Relaxed structures from a DFT study of CHCHCC adsorbed on Mo(110)

They can include metastable forms and reference structures, such as a clean host or a free molecule. Learned potentials proposed many of the starting structures, and made any amorphous part.

A slab (C4H2Mo64), relaxed in rev-vdW-DF2 with the first 32 atoms held:
70
Lattice="10.9074 0 0 -3.6358 10.2836 0 0 0 22.5" pbc="T T F"
Mo 0 0 6
Mo 2.727 0 6
Mo 5.454 0 6
Mo 8.181 0 6
Mo -0.909 2.571 6
Mo 1.818 2.571 6
Mo 4.545 2.571 6
Mo 7.272 2.571 6
Mo -1.818 5.142 6
Mo 0.909 5.142 6
Mo 3.636 5.142 6
Mo 6.363 5.142 6
Mo -2.727 7.713 6
Mo 0 7.713 6
Mo 2.727 7.713 6
Mo 5.454 7.713 6
Mo 0.909 1.285 8.226
Mo 3.636 1.285 8.226
Mo 6.363 1.285 8.226
Mo 9.089 1.285 8.226
Mo 0 3.856 8.226
Mo 2.727 3.856 8.226
Mo 5.454 3.856 8.226
Mo 8.181 3.856 8.226
Mo -0.909 6.427 8.226
Mo 1.818 6.427 8.226
Mo 4.545 6.427 8.226
Mo 7.272 6.427 8.226
Mo -1.818 8.998 8.226
Mo 0.909 8.998 8.226
Mo 3.636 8.998 8.226
Mo 6.363 8.998 8.226
Mo 8.19 0.03 10.437
Mo 7.292 2.578 10.442
Mo -0.009 7.69 10.447
Mo 8.179 7.708 10.445
Mo 0.005 0.002 10.451
Mo 2.723 0.008 10.459
Mo -0.899 2.579 10.466
Mo 1.819 2.576 10.457
Mo 4.564 2.562 10.476
Mo 0.895 5.135 10.452
Mo 3.625 5.14 10.48
Mo 6.363 5.134 10.46
Mo 9.082 5.136 10.461
Mo 2.722 7.714 10.486
Mo 5.455 7.716 10.468
Mo 1.836 10.277 10.495
Mo 0.915 1.28 12.598
Mo 3.596 1.268 12.649
Mo 9.088 1.285 12.581
Mo 2.751 3.845 12.589
Mo 5.449 3.825 12.618
Mo 8.158 3.815 12.592
Mo 0.019 3.889 12.588
Mo -0.94 6.412 12.593
Mo 7.291 6.418 12.614
Mo -1.851 9 12.611
Mo 6.394 8.994 12.588
Mo 6.332 1.265 12.701
Mo 4.63 6.369 12.706
Mo 1.805 6.489 12.682
Mo 0.751 8.973 12.655
Mo 3.76 9.035 12.668
C 3.334 7.32 13.958
C 4.947 0.346 14.145
C 2.296 8.246 14.111
C 2.397 9.668 14.5
H 4.447 0.802 15.02
H 2.983 9.875 15.408

A slab (C4H2Mo64), relaxed in rev-vdW-DF2 with the first 32 atoms held:
70
Lattice="10.9074 0 0 -3.6358 10.2836 0 0 0 22.5" pbc="T T F"
Mo 0 0 6
Mo 2.727 0 6
Mo 5.454 0 6
Mo 8.181 0 6
Mo -0.909 2.571 6
Mo 1.818 2.571 6
Mo 4.545 2.571 6
Mo 7.272 2.571 6
Mo -1.818 5.142 6
Mo 0.909 5.142 6
Mo 3.636 5.142 6
Mo 6.363 5.142 6
Mo -2.727 7.713 6
Mo 0 7.713 6
Mo 2.727 7.713 6
Mo 5.454 7.713 6
Mo 0.909 1.285 8.226
Mo 3.636 1.285 8.226
Mo 6.363 1.285 8.226
Mo 9.089 1.285 8.226
Mo 0 3.856 8.226
Mo 2.727 3.856 8.226
Mo 5.454 3.856 8.226
Mo 8.181 3.856 8.226
Mo -0.909 6.427 8.226
Mo 1.818 6.427 8.226
Mo 4.545 6.427 8.226
Mo 7.272 6.427 8.226
Mo -1.818 8.998 8.226
Mo 0.909 8.998 8.226
Mo 3.636 8.998 8.226
Mo 6.363 8.998 8.226
Mo -0.897 2.619 10.428
Mo -1.797 5.161 10.434
Mo 1.81 10.257 10.438
Mo 10.906 0 10.471
Mo 1.824 2.569 10.459
Mo 4.554 2.569 10.467
Mo 7.29 2.576 10.476
Mo 3.641 5.141 10.46
Mo 6.383 5.13 10.483
Mo 0.919 5.151 10.466
Mo -0.001 7.717 10.468
Mo 2.712 7.7 10.456
Mo 5.448 7.71 10.477
Mo 8.175 7.709 10.471
Mo -0.908 10.282 10.455
Mo 4.533 10.276 10.467
Mo 0.951 1.278 12.595
Mo 3.625 1.273 12.611
Mo 9.195 1.283 12.565
Mo -0.035 3.851 12.583
Mo 2.727 3.857 12.604
Mo -0.923 6.39 12.6
Mo 1.828 6.444 12.587
Mo 4.565 6.419 12.611
Mo 7.27 6.394 12.62
Mo -1.829 8.989 12.612
Mo 0.886 9.004 12.593
Mo 3.622 8.979 12.642
Mo 6.291 1.306 12.657
Mo 8.149 3.825 12.722
Mo 5.377 3.891 12.653
Mo 6.41 8.945 12.746
C 5.098 9.929 13.978
C 7.832 0.678 14.158
C 6.825 2.907 14.211
C 6.97 1.596 14.821
H 6.052 3.514 14.767
H 6.37 1.304 15.691

A slab (C4H2Mo64), relaxed in rev-vdW-DF2 with the first 32 atoms held:
70
Lattice="10.9074 0 0 -3.6358 10.2836 0 0 0 22.5" pbc="T T F"
Mo 0 0 6
Mo 2.727 0 6
Mo 5.454 0 6
Mo 8.181 0 6
Mo -0.909 2.571 6
Mo 1.818 2.571 6
Mo 4.545 2.571 6
Mo 7.272 2.571 6
Mo -1.818 5.142 6
Mo 0.909 5.142 6
Mo 3.636 5.142 6
Mo 6.363 5.142 6
Mo -2.727 7.713 6
Mo 0 7.713 6
Mo 2.727 7.713 6
Mo 5.454 7.713 6
Mo 0.909 1.285 8.226
Mo 3.636 1.285 8.226
Mo 6.363 1.285 8.226
Mo 9.089 1.285 8.226
Mo 0 3.856 8.226
Mo 2.727 3.856 8.226
Mo 5.454 3.856 8.226
Mo 8.181 3.856 8.226
Mo -0.909 6.427 8.226
Mo 1.818 6.427 8.226
Mo 4.545 6.427 8.226
Mo 7.272 6.427 8.226
Mo -1.818 8.998 8.226
Mo 0.909 8.998 8.226
Mo 3.636 8.998 8.226
Mo 6.363 8.998 8.226
Mo 2.76 0.028 10.421
Mo 9.995 2.568 10.447
Mo 2.718 7.72 10.442
Mo 0.028 0.001 10.464
Mo 5.463 0.001 10.454
Mo 1.811 2.577 10.473
Mo 4.551 2.566 10.451
Mo 7.265 2.565 10.464
Mo -1.819 5.145 10.473
Mo 0.903 5.145 10.452
Mo 3.631 5.139 10.471
Mo 6.359 5.132 10.478
Mo -2.722 7.726 10.458
Mo -0.001 7.724 10.459
Mo 5.473 7.7 10.505
Mo 4.551 10.273 10.466
Mo 0.891 1.286 12.579
Mo 3.649 1.272 12.58
Mo 6.358 1.316 12.604
Mo 9.08 1.259 12.611
Mo 2.702 3.837 12.571
Mo 8.266 3.785 12.607
Mo -0.011 3.855 12.632
Mo -0.874 6.369 12.623
Mo 1.79 6.423 12.604
Mo 4.434 6.443 12.625
Mo 0.92 8.99 12.6
Mo 3.58 8.991 12.623
Mo 5.487 3.864 12.651
Mo 7.354 6.337 12.732
Mo -1.788 9 12.653
Mo 6.252 8.993 12.697
C 7.915 8.316 14.072
C 5.649 5.517 14.168
C 6.752 7.694 14.403
H 5.573 4.496 14.669
C 6.523 6.37 14.895
H 7.13 6.003 15.734
